Relaxed crystal structures

Ag4TeS5 (P-1), relaxed in r2SCAN+rVV10:
{"group": "P-1", "cell": {"a": 7.21, "b": 7.935, "c": 8.655, "alpha": 94.6, "beta": 84.71, "gamma": 117.77}, "sites": [["Te", "2i", 0.7838, 0.0164, 0.3566], ["S", "2i", 0.8895, 0.2911, 0.1883], ["S", "2i", 0.9265, 0.8487, 0.1825], ["S", "2i", 0.3954, 0.8016, 0.3073], ["S", "2i", 0.4293, 0.2818, 0.2939], ["S", "2i", 0.1973, 0.261, 0.4599], ["Ag", "2i", 0.2133, 0.5738, 0.5547], ["Ag", "2i", 0.2361, 0.1679, 0.0599], ["Ag", "2i", 0.6834, 0.2094, -0.0368], ["Ag", "2i", 0.5012, 0.5665, 0.1559]]}

La5AuTe4 (I4/mmm), relaxed in r2SCAN+rVV10:
{"group": "I4/mmm", "cell": {"a": 4.541, "c": 32.092}, "sites": [["Au", "2a", 0, 0, 0], ["La", "4e", 0, 0, 0.0965], ["Te", "4e", 0, 0, 0.1978], ["La", "4e", 0, 0, 0.2995], ["Te", "4e", 0, 0, 0.3996], ["La", "2b", 0, 0, 0.5]]}

Cd2TeSe (I-42d), relaxed in r2SCAN+rVV10:
{"group": "I-42d", "cell": {"a": 6.313, "c": 12.599}, "sites": [["Te", "4a", 0, 0, 0], ["Se", "4b", 0, 0, 0.5], ["Cd", "8d", 0.2722, 0.25, 0.125]]}
